Relaxed structures from a DFT study of a 5-layer stack of WSe2 in AbA BcB CaC AbA CaC stacking; sites lettered from the bottom, anions in capitals

They can include metastable forms, forms that only their symmetry keeps from distorting, and reference structures, such as a clean host or a free molecule. Many lattices were held, and may come from another functional.

A free-standing sheet (10 Se and 5 W atoms), relaxed in r2SCAN+rVV10:
15
Lattice="2.8606 -1.6516 0 2.8606 1.6516 0 0 0 44" pbc="T T F"
Se 0 0 7.116
W 1.907 0 8.782
Se 0 0 10.451
Se 1.907 0 13.727
W 3.814 0 15.394
Se 1.907 0 17.063
Se 3.814 0 20.332
W 0 0 21.999
Se 3.814 0 23.667
Se 0 0 26.937
W 1.907 0 28.605
Se 0 0 30.272
Se 3.814 0 33.55
W 0 0 35.219
Se 3.814 0 36.885

A free-standing sheet (10 Se and 5 W atoms), relaxed in rev-vdW-DF2:
15
Lattice="2.857 -1.6495 0 2.857 1.6495 0 0 0 44" pbc="T T F"
Se 0 0 7.193
W 1.905 0 8.879
Se 0 0 10.567
Se 1.905 0 13.752
W 3.809 0 15.439
Se 1.905 0 17.128
Se 3.809 0 20.312
W 0 0 21.999
Se 3.809 0 23.688
Se 0 0 26.873
W 1.905 0 28.561
Se 0 0 30.248
Se 3.809 0 33.433
W 0 0 35.121
Se 3.809 0 36.807

A free-standing sheet (10 Se and 5 W atoms), relaxed in optB86b-vdW:
15
Lattice="2.855 -1.6483 0 2.855 1.6483 0 0 0 44" pbc="T T F"
Se 0 0 7.166
W 1.903 0 8.852
Se 0 0 10.541
Se 1.903 0 13.738
W 3.807 0 15.426
Se 1.903 0 17.115
Se 3.807 0 20.312
W 0 0 21.999
Se 3.807 0 23.689
Se 0 0 26.885
W 1.903 0 28.574
Se 0 0 30.262
Se 3.807 0 33.459
W 0 0 35.148
Se 3.807 0 36.834

A free-standing sheet (10 Se and 5 W atoms), relaxed in LDA:
15
Lattice="2.8167 -1.6262 0 2.8167 1.6262 0 0 0 44" pbc="T T F"
Se 0 0 7.475
W 1.878 0 9.145
Se 0 0 10.819
Se 1.878 0 13.897
W 3.756 0 15.569
Se 1.878 0 17.243
Se 3.756 0 20.328
W 0 0 21.999
Se 3.756 0 23.673
Se 0 0 26.758
W 1.878 0 28.43
Se 0 0 30.103
Se 3.756 0 33.181
W 0 0 34.855
Se 3.756 0 36.524
